Relaxed point defects in InAsS4 (I-4)

Each is one defect in a periodic cell, named by the atoms that it adds and removes. Nearby atoms may have rearranged, and its site needn't be the most stable one. Unless it was free, the lattice is the bulk crystal's, which may come from another functional.

One interstitial S atom (As8In8S33, charge -2), loosely relaxed in r2SCAN+rVV10:
49
Lattice="-11.4067 0 0 0 -11.4067 0 -5.7033 -5.7033 9.3296" pbc="T T T"
S -2.813 -3.736 0.238
In -5.796 -5.558 0.277
S -2.002 -5.417 1.064
S -7.153 -9.673 1.176
S -9.863 -1.28 1.17
S -1.348 -9.634 1.251
S -9.898 -7.484 1.318
S -7.203 -3.8 1.331
S -4.355 -1.28 1.302
S -4.376 -7.243 1.457
As -11.482 -2.734 1.755
As -5.737 -2.571 2.388
As -11.304 -8.612 2.512
As -5.788 -8.579 2.482
S -10.358 -4.174 3.045
S -12.524 -12.732 3.212
S -4.531 -4.016 3.503
S -6.93 -12.658 3.598
S -4.523 -9.98 3.59
S -10.258 -10.068 3.74
S -7.011 -7.294 3.724
S -12.489 -7.172 3.652
In -8.771 -2.815 4.312
In -14.052 -14.089 4.467
In -14.269 -8.526 4.718
In -8.575 -8.782 5.07
S -7.306 -4.556 5.428
S -4.02 -12.439 5.747
S -12.737 -4.402 5.709
S -9.97 -12.694 5.752
S -4.228 -6.715 5.752
S -9.998 -6.907 5.984
S -12.812 -9.996 6.125
S -7.195 -10.435 6.171
As -8.541 -5.571 6.876
As -14.192 -5.522 6.871
As -14.197 -11.331 7.13
As -8.477 -12 7.284
S -6.739 -13.476 7.38
S -15.338 -15.457 7.981
S -13.038 -6.941 8.042
S -7.206 -6.852 8.014
S -9.638 -15.542 8.124
S -13.034 -12.748 8.313
S -10.085 -9.767 8.252
S -15.573 -10.168 8.354
In -5.766 -12.003 9.071
In -11.405 -16.906 9.21
In -16.978 -16.839 9.258

One interstitial S atom (As8In8S33, charge -1, atomic moments summing to 0.7 μB), relaxed in r2SCAN+rVV10:
49
Lattice="-11.4067 0 0 0 -11.4067 0 -5.7033 -5.7033 9.3296" pbc="T T T"
S -2.569 -3.802 0.152
In -5.798 -5.65 0.33
S -7.16 -9.708 1.197
S -1.384 -9.665 1.226
S -7.16 -3.801 1.242
S -9.902 -1.311 1.195
S -4.329 -1.331 1.226
S -9.906 -7.544 1.305
S -1.97 -5.404 1.267
S -4.335 -7.33 1.421
As -11.555 -2.669 1.871
As -5.703 -2.591 2.343
As -11.346 -8.647 2.489
As -5.766 -8.617 2.464
S -10.389 -4.167 3.071
S -12.481 -12.684 3.406
S -4.483 -4.027 3.439
S -6.915 -12.691 3.553
S -4.525 -10.011 3.598
S -6.951 -7.223 3.64
S -10.258 -10.065 3.721
S -12.496 -7.208 3.66
In -8.752 -2.839 4.283
In -14.093 -14.07 4.539
In -14.282 -8.549 4.743
In -8.596 -8.642 4.901
S -7.284 -4.506 5.482
S -9.954 -12.619 5.709
S -12.774 -4.421 5.721
S -4.109 -12.47 5.829
S -4.253 -6.744 5.76
S -7.116 -10.27 5.991
S -10.016 -6.874 5.957
S -12.85 -10.047 6.145
As -8.559 -5.553 6.881
As -14.225 -5.544 6.88
As -8.398 -11.779 7.014
As -14.247 -11.347 7.174
S -6.878 -13.327 7.513
S -15.378 -15.478 7.99
S -7.242 -6.863 8.001
S -9.679 -15.528 8.102
S -13.077 -6.958 8.068
S -13.055 -12.772 8.326
S -9.903 -9.98 8.283
S -15.598 -10.135 8.387
In -11.421 -16.922 9.2
In -5.769 -11.92 9.225
In -16.996 -16.876 9.258

One interstitial As atom (As9In8S32, charge +5), loosely relaxed in r2SCAN+rVV10:
49
Lattice="-11.4067 0 0 0 -11.4067 0 -5.7033 -5.7033 9.3296" pbc="T T T"
In -11.278 -11.231 0.239
In -5.927 -5.933 0.363
S -1.506 -9.643 1.105
S -4.201 -7.477 1.13
S -7.063 -3.903 1.15
S -7.116 -9.781 1.202
S -9.984 -7.363 1.205
S -1.512 -4.145 1.241
S -10.06 -1.743 1.184
S -4.153 -1.541 1.235
As -5.596 -8.679 2.32
As -11.487 -8.489 2.31
As -5.652 -3.015 2.511
As -11.464 -2.678 2.51
S -10.317 -9.979 3.398
S -6.763 -7.166 3.39
S -4.456 -10.087 3.501
S -12.616 -7.075 3.5
S -6.728 -12.875 3.557
S -12.716 -12.733 3.578
S -4.391 -4.361 3.567
S -10.375 -4.219 3.557
In -8.563 -8.548 4.381
In -8.557 -14.235 4.668
In -14.238 -8.578 4.67
In -14.259 -14.253 4.942
S -10.082 -6.978 5.704
S -9.92 -12.393 5.765
S -7.053 -10.055 5.796
S -4.339 -6.941 5.814
S -7.176 -4.655 5.772
S -4.253 -12.477 5.931
S -12.743 -10.201 5.861
S -12.852 -4.622 5.917
As -8.732 -5.743 6.796
As -8.398 -11.319 6.852
As -14.154 -11.339 7.04
As -14.338 -5.799 7.001
S -7.257 -7.223 8.046
S -15.439 -15.7 8.13
S -9.645 -15.735 8.132
S -13.055 -12.867 8.139
S -9.885 -9.86 8.107
S -7.484 -12.749 8.171
S -15.317 -9.915 8.238
S -13.14 -7.215 8.172
In -16.917 -11.572 9.042
In -11.586 -5.544 9.023
As -8.549 -8.545 9.318

One interstitial As atom (As9In8S32, charge +3), relaxed in r2SCAN+rVV10:
49
Lattice="-11.4067 0 0 0 -11.4067 0 -5.7033 -5.7033 9.3296" pbc="T T T"
S -4.621 -7.518 0.975
S -1.104 -3.888 0.973
S -1.343 -9.682 1.113
S -7.255 -9.82 1.224
S -7.293 -4.005 1.19
S -4.335 -1.707 1.153
S -9.814 -7.342 1.279
S -9.856 -1.562 1.269
As -2.853 -5.734 1.399
As -11.359 -8.502 2.265
As -5.738 -2.916 2.255
As -5.857 -8.715 2.442
As -11.254 -2.714 2.435
S -12.783 -7.022 3.241
S -4.367 -4.429 3.261
S -12.608 -12.794 3.456
S -4.523 -10.058 3.467
S -6.753 -12.974 3.609
S -10.357 -9.845 3.632
S -6.862 -7.216 3.63
S -10.228 -4.208 3.61
In -14.211 -2.893 4.636
In -2.923 -8.549 4.652
In -8.538 -14.25 4.81
In -8.587 -8.545 4.83
S -4.319 -12.582 5.635
S -12.803 -10.23 5.666
S -4.282 -6.815 5.756
S -12.797 -4.54 5.806
S -9.973 -6.84 5.936
S -9.97 -12.568 6.045
S -7.106 -4.437 6.021
S -7.171 -10.235 6.069
As -14.267 -11.416 6.766
As -14.24 -5.701 6.951
As -8.533 -5.686 7.095
As -8.566 -11.414 7.198
S -13.185 -12.891 7.935
S -15.36 -9.943 7.937
S -15.405 -15.682 8.103
S -13.099 -7.144 8.101
S -7.333 -7.122 8.194
S -9.712 -15.711 8.286
S -7.422 -12.726 8.635
S -9.695 -10.125 8.633
In -16.753 -11.389 9.288
In -11.791 -11.437 9.278
In -17.032 -5.704 9.298
In -11.473 -5.723 9.309

One interstitial As atom (As9In8S32, charge +2, atomic moments summing to 0.6 μB), loosely relaxed in r2SCAN+rVV10:
49
Lattice="-11.4067 0 0 0 -11.4067 0 -5.7033 -5.7033 9.3296" pbc="T T T"
In -5.734 -0.043 0.015
S -1.37 -9.667 1.055
S -4.454 -7.514 1.077
S -1.22 -3.998 1.113
S -7.227 -9.815 1.198
S -9.894 -7.29 1.209
S -7.2 -4.056 1.222
S -4.32 -1.728 1.186
S -9.891 -1.567 1.232
As -2.75 -5.921 1.968
As -11.327 -8.556 2.208
As -5.764 -2.857 2.337
As -5.842 -8.685 2.411
As -11.274 -2.759 2.392
S -12.603 -12.819 3.447
S -12.784 -7.085 3.373
S -4.567 -10.055 3.505
S -4.537 -4.286 3.523
S -6.852 -12.862 3.576
S -10.32 -9.887 3.572
S -6.88 -7.177 3.555
S -10.196 -4.225 3.555
In -14.208 -14.258 4.694
In -8.55 -14.235 4.784
In -3.013 -8.596 4.773
In -8.573 -8.538 4.77
S -4.259 -12.537 5.748
S -12.805 -10.173 5.773
S -4.291 -6.771 5.802
S -10.003 -12.535 5.877
S -7.144 -10.236 5.878
S -10.008 -6.883 5.901
S -12.784 -4.502 5.865
S -7.146 -4.52 5.923
As -14.226 -11.386 6.904
As -8.553 -11.409 7.035
As -14.224 -5.674 6.994
As -8.567 -5.718 7.046
S -15.421 -15.673 8.131
S -7.345 -12.857 8.144
S -13.077 -12.823 8.057
S -15.385 -9.951 8.059
S -13.093 -7.136 8.126
S -9.725 -15.727 8.246
S -7.363 -7.146 8.161
S -9.659 -10.008 8.306
In -16.985 -11.448 9.162
In -11.52 -11.342 9.25
In -17.076 -5.72 9.277

One interstitial In atom (As8In9S32, charge +3), relaxed in r2SCAN+rVV10:
49
Lattice="-11.4067 0 0 0 -11.4067 0 -5.7033 -5.7033 9.3296" pbc="T T T"
S -4.298 -7.334 1.034
S -1.417 -4.06 1.031
S -7.059 -9.646 1.097
S -1.44 -9.64 1.102
S -10.051 -1.741 1.141
S -9.963 -7.285 1.243
S -7.156 -4.083 1.197
S -4.267 -1.738 1.159
As -11.385 -8.549 2.257
In -2.846 -5.707 2.329
As -5.727 -2.867 2.27
As -5.691 -8.585 2.379
As -11.416 -2.833 2.395
S -12.668 -12.83 3.446
S -4.45 -10.006 3.429
S -6.81 -12.917 3.546
S -10.306 -9.912 3.531
S -6.802 -7.136 3.523
S -10.303 -4.289 3.535
S -12.63 -7.168 3.625
S -4.491 -4.271 3.627
In -8.594 -14.273 4.698
In -8.524 -8.549 4.677
In -14.189 -14.181 4.872
In -14.355 -8.648 4.866
S -10.003 -12.534 5.789
S -4.322 -12.527 5.833
S -12.801 -10.273 5.849
S -7.108 -10.248 5.815
S -9.953 -6.869 5.804
S -4.29 -6.808 5.81
S -12.806 -4.562 5.851
S -7.139 -4.484 5.874
As -8.55 -11.407 6.944
As -14.257 -11.412 6.992
As -14.247 -5.707 7.036
As -8.548 -5.706 6.986
S -13.121 -12.866 8.143
S -7.422 -12.851 8.144
S -7.357 -7.115 8.131
S -15.4 -15.688 8.195
S -9.746 -15.729 8.155
S -15.379 -9.956 8.16
S -9.67 -9.972 8.166
S -13.108 -7.156 8.177
In -5.624 -11.489 9.131
In -11.493 -11.32 9.128
In -5.723 -17.087 9.31
In -11.4 -5.749 9.313

One interstitial In atom (As8In9S32, charge +1), loosely relaxed in r2SCAN+rVV10:
49
Lattice="-11.4067 0 0 0 -11.4067 0 -5.7033 -5.7033 9.3296" pbc="T T T"
In -11.318 -11.358 0.1
In -2.955 -2.645 0.094
In -5.997 -5.885 0.217
S -7.071 -9.678 1.139
S -10.029 -1.818 1.115
S -9.955 -7.365 1.217
S -4.296 -7.414 1.192
S -1.442 -9.811 1.251
S -1.397 -4.237 1.34
S -3.732 -12.204 1.376
S -7.482 -4.47 1.484
As -5.874 -2.951 1.936
As -11.403 -8.562 2.334
As -5.677 -8.587 2.399
As -11.397 -2.834 2.441
S -6.918 -12.853 3.234
S -4.616 -4.261 3.317
S -12.626 -12.863 3.528
S -10.207 -10 3.462
S -12.577 -7.159 3.506
S -4.564 -9.989 3.626
S -6.825 -7.175 3.587
S -10.292 -4.234 3.639
In -8.448 -14.182 4.542
In -8.553 -8.58 4.616
In -3.01 -2.944 4.585
In -14.229 -8.577 4.707
S -7.057 -4.548 5.631
S -4.333 -12.594 5.757
S -9.941 -12.539 5.81
S -12.821 -10.3 5.817
S -12.87 -4.505 5.812
S -9.961 -6.926 5.862
S -7.168 -10.127 6.049
S -4.189 -6.958 6
As -8.542 -5.585 6.808
As -14.271 -11.487 6.916
As -8.592 -11.402 7.025
As -14.163 -5.719 7.06
S -9.664 -15.541 7.904
S -7.111 -7.038 7.858
S -13.132 -12.95 8.047
S -15.441 -10.027 8.05
S -10.063 -10.028 8.14
S -15.342 -15.711 8.244
S -12.881 -7.062 8.227
S -7.514 -12.771 8.311
In -17.008 -11.482 9.224
In -11.226 -16.943 9.31

One interstitial In atom (As8In9S32, charge +2, atomic moments summing to 0.6 μB), relaxed in r2SCAN+rVV10:
49
Lattice="-11.4067 0 0 0 -11.4067 0 -5.7033 -5.7033 9.3296" pbc="T T T"
S -1.414 -9.631 1.09
S -4.398 -7.422 1.069
S -1.341 -4.001 1.081
S -7.24 -9.918 1.208
S -7.151 -4.084 1.215
S -4.278 -1.748 1.151
S -9.962 -7.29 1.255
S -9.854 -1.431 1.253
In -2.858 -5.714 2.15
As -5.825 -8.718 2.344
As -11.391 -8.535 2.283
As -5.708 -2.885 2.295
As -11.278 -2.682 2.333
S -4.524 -10.08 3.44
S -12.578 -12.746 3.469
S -6.882 -7.214 3.495
S -10.214 -4.197 3.47
S -6.776 -12.928 3.58
S -10.336 -9.903 3.574
S -12.653 -7.172 3.602
S -4.47 -4.267 3.616
In -8.557 -14.266 4.731
In -8.568 -8.556 4.731
In -14.138 -14.149 4.774
In -2.977 -8.677 4.767
S -4.293 -6.83 5.747
S -9.986 -12.541 5.81
S -4.295 -12.547 5.831
S -12.789 -4.553 5.779
S -12.829 -10.255 5.851
S -7.124 -10.238 5.854
S -9.969 -6.876 5.885
S -7.145 -4.503 5.926
As -14.241 -5.706 6.939
As -14.266 -11.408 7
As -8.554 -11.409 6.985
As -8.555 -5.71 7.049
S -15.41 -15.661 8.049
S -13.119 -12.865 8.133
S -13.093 -7.172 8.052
S -9.759 -15.735 8.224
S -7.397 -12.845 8.163
S -15.396 -9.959 8.165
S -9.721 -9.983 8.16
S -7.339 -7.109 8.191
In -11.492 -11.363 9.187
In -5.643 -11.447 9.204
In -17.07 -17.043 9.282
In -11.449 -5.792 9.302

S in place of one In atom (As8In7S33, charge +3), loosely relaxed in r2SCAN+rVV10:
48
Lattice="-11.4067 0 0 0 -11.4067 0 -5.7033 -5.7033 9.3296" pbc="T T T"
S -10.229 -1.661 0.858
S -7.187 -9.768 1.114
S -4.364 -7.461 1.102
S -4.252 -1.656 1.137
S -9.787 -7.24 1.173
S -1.501 -4.132 1.207
S -7.098 -3.997 1.17
S -1.482 -9.255 1.506
As -5.776 -8.608 2.299
As -11.564 -2.899 2.327
As -5.665 -2.826 2.305
As -11.042 -8.443 2.39
S -1.719 -7.506 2.741
S -10.061 -4.158 3.205
S -4.629 -10.083 3.428
S -12.558 -12.842 3.547
S -6.826 -12.796 3.459
S -6.85 -7.132 3.491
S -4.501 -4.264 3.468
S -10.206 -9.883 3.715
In -8.522 -14.17 4.625
In -2.941 -14.215 4.693
In -3.029 -8.713 4.698
In -8.352 -8.554 4.82
S -4.249 -6.768 5.641
S -7.126 -4.543 5.722
S -9.946 -12.54 5.809
S -4.297 -12.477 5.814
S -12.838 -10.176 5.833
S -7.024 -10.283 5.942
S -9.835 -7.036 6.141
S -12.993 -4.272 6.249
As -14.256 -11.372 7.005
As -8.51 -11.439 7.038
As -14.252 -5.838 6.995
As -8.49 -5.597 7.017
S -13.062 -7.196 8.135
S -7.033 -7.091 8.07
S -7.342 -12.88 8.183
S -13.091 -12.788 8.16
S -9.67 -10.007 8.184
S -15.412 -9.928 8.158
S -9.581 -15.67 8.292
S -15.812 -16.087 8.371
In -11.404 -11.36 9.316
In -5.685 -11.38 9.251
S -5.761 -5.934 9.291
In -11.395 -5.703 9.323

S in place of one In atom (As8In7S33, charge +1), loosely relaxed in r2SCAN+rVV10:
48
Lattice="-11.4067 0 0 0 -11.4067 0 -5.7033 -5.7033 9.3296" pbc="T T T"
In -5.771 -11.439 0.066
In -5.665 -5.719 0.08
S -10.411 -1.201 0.73
S -1.365 -9.988 1.087
S -9.98 -7.456 1.129
S -1.484 -4.014 1.076
S -7.094 -9.655 1.168
S -7.079 -4.008 1.197
S -4.228 -7.361 1.266
S -4.283 -1.633 1.252
As -11.569 -2.717 2.178
As -11.33 -8.659 2.301
As -5.641 -8.574 2.387
As -5.685 -2.842 2.388
S -10.055 -4.01 3.018
S -12.643 -7.269 3.313
S -12.629 -12.797 3.495
S -6.849 -12.805 3.537
S -10.214 -10.05 3.524
S -4.475 -10.006 3.537
S -6.838 -7.154 3.541
S -4.53 -4.264 3.551
In -8.565 -14.192 4.647
In -8.494 -8.6 4.65
In -14.275 -8.563 4.762
In -14.224 -2.908 4.751
S -12.766 -4.681 5.66
S -7.216 -4.568 5.82
S -9.992 -12.58 5.85
S -4.198 -12.588 5.883
S -12.807 -10.222 5.892
S -7.117 -10.246 5.897
S -9.961 -7.033 5.946
S -4.235 -6.85 5.915
As -8.556 -11.427 7.028
As -14.132 -5.718 7.041
As -8.701 -5.624 6.988
As -14.2 -11.414 7.058
S -9.9 -15.651 8.103
S -12.944 -7.218 8.088
S -7.378 -12.867 8.16
S -13.04 -12.831 8.227
S -15.43 -10.003 8.188
S -9.729 -10.009 8.177
S -15.018 -15.702 8.344
S -7.593 -7.002 8.48
S -6.034 -5.663 9.078
In -5.699 -11.441 9.306

S in place of one In atom (As8In7S33, charge +2, atomic moments summing to 0.7 μB), loosely relaxed in r2SCAN+rVV10:
48
Lattice="-11.4067 0 0 0 -11.4067 0 -5.7033 -5.7033 9.3296" pbc="T T T"
S -0.049 -0.204 0.054
S -4.479 -7.539 0.947
S -10.192 -1.649 0.889
S -9.684 -7.279 1.049
S -7.255 -9.824 1.079
S -4.276 -1.69 1.132
S -1.425 -4.137 1.164
S -7.128 -4.032 1.153
S -1.371 -8.937 1.756
As -5.849 -8.631 2.246
As -11.525 -2.92 2.329
As -5.684 -2.876 2.289
As -10.927 -8.08 2.709
S -2.05 -7.255 2.816
S -10.041 -4.193 3.23
S -4.708 -10.076 3.413
S -4.497 -4.313 3.432
S -12.539 -12.868 3.542
S -6.841 -12.846 3.45
S -9.982 -9.912 3.507
S -6.846 -7.159 3.502
In -2.947 -14.238 4.65
In -3.112 -8.622 4.628
In -8.507 -14.216 4.667
In -8.327 -8.661 4.818
S -4.308 -12.473 5.716
S -12.881 -10.116 5.695
S -4.368 -6.784 5.775
S -7.098 -4.576 5.752
S -9.917 -12.608 5.865
S -6.991 -10.338 6.003
S -9.773 -7.081 6.156
S -13.039 -4.332 6.203
As -14.264 -11.329 6.88
As -14.318 -5.843 7.04
As -8.493 -11.479 7.082
As -8.448 -5.646 7.055
S -13.075 -12.766 7.975
S -15.429 -9.922 8.059
S -13.061 -7.185 8.137
S -9.692 -10.024 8.166
S -7.006 -7.099 8.165
S -9.525 -15.704 8.328
S -7.352 -12.888 8.282
S -15.81 -16.053 8.462
In -11.462 -11.372 9.244
In -11.388 -17.103 9.323
In -16.977 -11.449 9.279

As in place of one S atom (As9In8S31, charge -1), loosely relaxed in r2SCAN+rVV10:
48
Lattice="-11.4067 0 0 0 -11.4067 0 -5.7033 -5.7033 9.3296" pbc="T T T"
In -5.72 -11.431 0.079
S -1.434 -9.668 0.976
S -9.911 -7.453 1.006
S -1.445 -3.99 1.142
S -4.376 -7.404 1.211
S -7.096 -4.011 1.208
S -10.038 -1.607 1.249
S -7.163 -9.816 1.312
S -4.261 -1.658 1.254
As -11.402 -8.5 2.178
As -11.458 -2.853 2.341
As -5.731 -8.587 2.424
As -5.669 -2.87 2.385
S -12.659 -6.959 3.052
S -6.883 -12.857 3.509
S -4.45 -9.955 3.543
S -10.235 -4.266 3.468
S -12.618 -12.886 3.574
S -6.919 -7.205 3.597
S -4.506 -4.267 3.569
As -10.472 -10.185 3.687
In -13.973 -8.536 4.42
In -8.572 -2.851 4.643
In -8.621 -8.635 4.749
In -14.323 -14.21 4.852
S -12.131 -9.991 5.225
S -9.937 -12.5 5.78
S -4.09 -7.082 5.784
S -10.019 -6.857 5.835
S -12.828 -4.558 5.838
S -7.183 -4.485 5.897
S -4.342 -12.589 5.988
S -7.089 -10.167 6.026
As -14.26 -11.165 6.893
As -14.195 -5.81 6.965
As -8.622 -5.69 6.999
As -8.536 -11.385 7.062
S -15.432 -15.82 8.081
S -13.16 -12.729 8.092
S -7.431 -7.135 8.109
S -9.798 -15.699 8.192
S -9.782 -10.015 8.203
S -13.037 -7.177 8.203
S -7.481 -12.843 8.267
S -15.53 -9.948 8.26
In -11.49 -11.461 9.311
In -5.701 -11.432 9.322
In -5.757 -5.74 9.281

As in place of one In atom (As9In7S32, charge +2), loosely relaxed in r2SCAN+rVV10:
48
Lattice="-11.4067 0 0 0 -11.4067 0 -5.7033 -5.7033 9.3296" pbc="T T T"
In -11.403 -5.717 0.02
S -1.25 -9.938 1.085
S -7.162 -9.732 1.105
S -7.084 -3.967 1.125
S -1.495 -4.028 1.146
S -10.182 -1.495 1.092
S -9.903 -7.398 1.154
S -4.302 -7.392 1.163
S -4.235 -1.626 1.159
As -11.254 -8.582 2.322
As -5.728 -8.583 2.279
As -11.551 -2.865 2.344
As -5.664 -2.812 2.293
S -12.765 -7.293 3.16
S -10.07 -4.165 3.223
S -6.837 -12.786 3.44
S -4.577 -10.036 3.42
S -6.864 -7.152 3.474
S -4.532 -4.25 3.483
S -12.565 -12.878 3.633
S -10.233 -9.968 3.621
In -8.528 -14.156 4.613
In -2.88 -8.677 4.596
In -2.963 -14.23 4.74
In -8.446 -8.58 4.714
S -4.247 -6.86 5.677
S -7.152 -4.532 5.717
S -9.943 -12.529 5.812
S -4.324 -12.496 5.863
S -12.84 -10.214 5.869
S -7.055 -10.218 5.936
S -9.871 -7.028 6.08
S -12.973 -4.34 6.175
As -14.278 -11.371 7.033
As -8.503 -11.421 7.028
As -14.267 -5.857 6.987
As -8.561 -5.566 6.978
S -15.663 -15.907 8.238
S -9.729 -15.627 8.171
S -7.342 -12.86 8.174
S -13.103 -12.803 8.163
S -15.443 -9.964 8.221
S -9.692 -10.022 8.184
S -13.096 -7.197 8.188
S -7.215 -6.963 8.218
In -11.407 -11.406 9.326
In -11.411 -5.705 9.324
As -5.732 -5.733 9.327

As in place of one In atom (As9In7S32, charge +1, atomic moments summing to 0.7 μB), loosely relaxed in r2SCAN+rVV10:
48
Lattice="-11.4067 0 0 0 -11.4067 0 -5.7033 -5.7033 9.3296" pbc="T T T"
In -5.698 -5.712 0.034
In -0.006 -5.708 0.011
In -5.698 -11.416 0.065
S -1.234 -9.916 0.977
S -10.166 -1.42 1.02
S -1.465 -3.974 1.094
S -7.128 -9.735 1.202
S -9.942 -7.37 1.181
S -4.28 -7.394 1.192
S -7.104 -4.002 1.167
S -4.262 -1.663 1.23
As -11.314 -8.628 2.279
As -11.505 -2.764 2.253
As -5.689 -8.569 2.353
As -5.693 -2.851 2.355
S -10.143 -4.132 3.241
S -12.693 -7.272 3.268
S -12.606 -12.824 3.531
S -6.864 -12.835 3.513
S -10.221 -10.005 3.53
S -4.52 -10.001 3.504
S -6.853 -7.155 3.53
S -4.533 -4.276 3.525
In -2.885 -14.257 4.704
In -8.553 -14.229 4.674
In -14.274 -8.591 4.695
In -8.529 -8.569 4.693
S -9.976 -12.569 5.841
S -10.024 -6.931 5.828
S -4.237 -6.818 5.837
S -7.187 -4.576 5.83
S -4.269 -12.54 5.852
S -12.826 -10.201 5.898
S -7.117 -10.229 5.882
S -12.824 -4.456 5.926
As -14.251 -11.395 7.033
As -8.542 -11.416 7.014
As -14.176 -5.741 7.025
As -8.652 -5.697 6.981
S -9.804 -15.683 8.131
S -13.077 -12.819 8.176
S -7.363 -12.841 8.16
S -15.438 -9.986 8.195
S -9.723 -10.012 8.178
S -13.008 -7.163 8.152
S -7.549 -7.138 8.246
S -15.303 -15.746 8.348
As -5.712 -5.698 9.075

In in place of one S atom (As8In9S31, charge +1), loosely relaxed in r2SCAN+rVV10:
48
Lattice="-11.4067 0 0 0 -11.4067 0 -5.7033 -5.7033 9.3296" pbc="T T T"
In -5.694 -5.681 0.046
In -11.363 -5.852 0.144
S -1.68 -9.577 0.825
S -1.231 -3.793 1.014
S -7.136 -9.721 1.12
S -4.279 -7.403 1.138
S -7.097 -3.946 1.163
S -4.264 -1.58 1.201
S -10.083 -7.568 1.349
S -10.039 -1.141 1.454
As -11.64 -8.836 2.332
As -5.69 -8.57 2.301
As -5.656 -2.8 2.325
As -11.376 -2.727 2.397
In -9.822 -10.836 3.439
S -12.685 -7.239 3.44
S -10.167 -4.194 3.418
S -4.568 -9.993 3.501
S -6.843 -7.151 3.468
S -4.487 -4.234 3.461
S -12.614 -12.792 3.573
S -6.843 -12.83 3.56
In -8.412 -8.667 4.621
In -2.963 -8.52 4.685
In -8.466 -2.901 4.704
In -14.285 -14.259 4.761
S -9.963 -6.986 5.647
S -9.875 -12.446 5.686
S -4.241 -12.503 5.842
S -12.849 -4.569 5.807
S -12.871 -10.086 5.924
S -4.359 -6.836 5.855
S -7.127 -4.585 5.878
S -6.955 -10.144 6.061
As -8.628 -5.805 6.895
As -14.216 -11.385 7.045
As -14.274 -5.728 6.98
As -8.46 -11.289 7.072
S -9.874 -15.768 7.942
S -13.002 -12.818 8.126
S -9.774 -9.937 8.138
S -13.124 -7.16 8.14
S -7.426 -7.173 8.109
S -15.367 -15.674 8.182
S -7.496 -12.814 8.281
S -15.443 -10.078 8.281
In -5.904 -16.91 9.092
In -11.454 -5.732 9.284

In in place of one S atom (As8In9S31, charge +3), relaxed in r2SCAN+rVV10:
48
Lattice="-11.4067 0 0 0 -11.4067 0 -5.7033 -5.7033 9.3296" pbc="T T T"
In -11.287 -5.961 0.011
In -5.629 -5.721 0.023
In -5.818 -11.421 0.13
S -1.166 -3.877 0.785
S -1.579 -9.693 0.965
S -7.066 -4.023 1.107
S -4.243 -1.665 1.124
S -4.277 -7.454 1.159
S -7.204 -9.697 1.272
S -10.006 -7.649 1.331
S -10.092 -1.087 1.615
As -11.375 -2.814 2.213
As -5.609 -2.892 2.274
As -11.55 -8.814 2.394
As -5.724 -8.541 2.379
S -12.886 -12.976 3.291
S -6.772 -12.848 3.419
S -12.597 -7.218 3.442
S -4.503 -4.36 3.439
S -10.258 -4.234 3.381
S -6.764 -6.987 3.508
S -4.576 -9.984 3.55
In -11.199 -11.158 3.926
In -8.483 -2.855 4.448
In -2.949 -8.473 4.615
In -14.353 -3.049 4.822
In -7.726 -8.061 5.483
S -9.951 -12.563 5.697
S -4.164 -12.516 5.738
S -7.034 -10.379 5.673
S -9.924 -6.899 5.719
S -12.766 -10.055 5.849
S -4.287 -6.812 5.848
S -12.77 -4.628 5.823
S -7.254 -4.418 5.902
As -14.113 -11.503 6.978
As -8.5 -11.312 6.986
As -14.195 -5.756 7.033
As -8.787 -5.533 6.975
S -12.857 -12.905 8.012
S -7.45 -7.036 7.997
S -15.308 -15.642 8.14
S -7.484 -12.847 8.132
S -9.72 -9.927 8.082
S -9.922 -15.617 8.203
S -15.316 -10.165 8.192
S -13.108 -7.19 8.226
In -5.753 -16.934 9.108

In in place of one S atom (As8In9S31, charge -1), loosely relaxed in r2SCAN+rVV10:
48
Lattice="-11.4067 0 0 0 -11.4067 0 -5.7033 -5.7033 9.3296" pbc="T T T"
In -5.728 -11.34 0.07
In -11.391 -5.912 0.109
S -10.161 -1.811 0.857
S -1.488 -9.591 0.961
S -4.295 -7.402 1.132
S -1.459 -4.135 1.158
S -7.091 -4.027 1.163
S -4.284 -1.619 1.216
S -7.161 -9.675 1.258
S -10.014 -7.456 1.414
As -11.466 -2.891 2.227
As -5.666 -2.867 2.333
As -5.689 -8.462 2.426
As -11.438 -8.819 2.515
In -9.302 -11.006 3.034
S -12.573 -12.814 3.393
S -12.711 -7.2 3.426
S -6.951 -12.874 3.462
S -4.525 -9.96 3.501
S -4.465 -4.274 3.484
S -10.268 -4.242 3.45
S -6.694 -7.044 3.676
In -8.649 -8.571 4.489
In -14.205 -14.243 4.646
In -8.62 -14.267 4.705
In -2.908 -8.51 4.7
S -10.017 -6.769 5.705
S -4.245 -12.584 5.777
S -9.897 -12.419 5.776
S -12.89 -10.174 5.903
S -4.293 -6.822 5.907
S -12.834 -4.501 5.859
S -7.195 -4.451 5.913
S -7.007 -10.084 6.086
As -14.258 -11.451 7.02
As -14.258 -5.659 7.04
As -8.68 -5.684 6.966
As -8.445 -11.291 7.056
S -13.038 -12.876 8.116
S -9.788 -9.949 8.143
S -7.484 -7.119 8.076
S -15.444 -15.67 8.207
S -9.813 -15.641 8.182
S -7.481 -12.855 8.234
S -15.439 -10.116 8.246
S -13.07 -7.072 8.201
In -5.882 -5.642 9.224
In -11.397 -11.421 9.305
